Relaxed crystal structures

SnP (P2/m), relaxed in r2SCAN+rVV10:
{"group": "P2/m", "cell": {"a": 7.829, "b": 4.1, "c": 6.323, "beta": 92.11}, "sites": [["Sn", "2m", 0.3228, 0, 0.3107], ["Sn", "2n", 0.8242, 0.5, 0.3079], ["P", "2m", 0.1335, 0, 0.9562], ["P", "2n", 0.5016, 0.5, 0.1717]]}

MgWP2 (P63/mmc), relaxed in r2SCAN:
{"group": "P6_3/mmc", "cell": {"a": 3.356, "c": 13.288}, "sites": [["Mg", "2a", 0, 0, 0], ["W", "2d", "1/3", "2/3", 0.75], ["P", "4f", "1/3", "2/3", 0.1359]]}

YSnPSe (R3m), relaxed in r2SCAN+rVV10:
{"group": "R3m", "cell": {"a": 4.038, "c": 21.519}, "sites": [["Y", "3a", 0, 0, 0], ["P", "3a", 0, 0, 0.7449], ["Sn", "3a", 0, 0, 0.482], ["Se", "3a", 0, 0, 0.2588]]}

CaSnPBr (R3m), relaxed in r2SCAN+rVV10:
{"group": "R3m", "cell": {"a": 4.003, "c": 24.493}, "sites": [["Ca", "3a", 0, 0, 0], ["P", "3a", 0, 0, 0.7386], ["Sn", "3a", 0, 0, 0.463], ["Br", "3a", 0, 0, 0.2636]]}

WBeP2 (R3m), relaxed in r2SCAN:
{"group": "R3m", "cell": {"a": 3.293, "c": 18.887}, "sites": [["Be", "3a", 0, 0, 0.803], ["W", "3a", 0, 0, 0.3285], ["P", "3a", 0, 0, 0.0821], ["P", "3a", 0, 0, 0.9148]]}

NaReP2 (P63/mmc), relaxed in r2SCAN+rVV10:
{"group": "P6_3/mmc", "cell": {"a": 3.226, "c": 15.062}, "sites": [["Na", "2a", 0, 0, 0], ["Re", "2d", "1/3", "2/3", 0.75], ["P", "4f", "1/3", "2/3", 0.1483]]}

KReP2 (P63/mmc), relaxed in r2SCAN+rVV10:
{"group": "P6_3/mmc", "cell": {"a": 3.291, "c": 16.164}, "sites": [["K", "2a", 0, 0, 0], ["Re", "2d", "1/3", "2/3", 0.75], ["P", "4f", "1/3", "2/3", 0.1568]]}

MgWP2 (P63/mmc), relaxed in r2SCAN:
{"group": "P6_3/mmc", "cell": {"a": 3.398, "c": 13.002}, "sites": [["Mg", "2a", 0, 0, 0], ["W", "2b", 0, 0, 0.25], ["P", "4f", "1/3", "2/3", 0.1354]]}

NaTcP2 (P63/mmc), relaxed in r2SCAN:
{"group": "P6_3/mmc", "cell": {"a": 3.22, "c": 15.092}, "sites": [["Na", "2a", 0, 0, 0], ["Tc", "2b", 0, 0, 0.25], ["P", "4f", "1/3", "2/3", 0.1489]]}

MgWP2 (R-3m), relaxed in r2SCAN+rVV10:
{"group": "R-3m", "cell": {"a": 3.367, "c": 39.388}, "sites": [["Mg", "3a", 0, 0, 0], ["Mg", "3b", 0, 0, 0.5], ["W", "6c", 0, 0, 0.0826], ["P", "6c", 0, 0, 0.2886], ["P", "6c", 0, 0, 0.2122]]}

SrWP2 (P31m), relaxed in r2SCAN+rVV10:
{"group": "P31m", "cell": {"a": 6.357, "c": 7.043}, "sites": [["Sr", "3c", 0.343, 0, 0.5], ["W", "3c", 0.2746, 0, 0.003], ["P", "1a", 0, 0, 0.2302], ["P", "2b", "1/3", "2/3", 0.1837], ["P", "3c", 0.6567, 0, 0.8102]]}

LiMnP2 (P63/mmc), relaxed in r2SCAN:
{"group": "P6_3/mmc", "cell": {"a": 3.01, "c": 13.814}, "sites": [["Li", "2a", 0, 0, 0], ["Mn", "2b", 0, 0, 0.25], ["P", "4f", "1/3", "2/3", 0.1442]]}

MgWP2 (P-6m2), relaxed in r2SCAN+rVV10:
{"group": "P-6m2", "cell": {"a": 3.336, "c": 6.778}, "sites": [["W", "1a", 0, 0, 0], ["Mg", "1b", 0, 0, 0.5], ["P", "2h", "1/3", "2/3", 0.2242]]}

YP3 (R-3m), relaxed in r2SCAN+rVV10:
{"group": "R-3m", "cell": {"a": 8.148, "c": 9.004}, "sites": [["Y", "6c", 0, 0, 0.2645], ["P", "18h", 0.5217, 0.4783, 0.283]]}
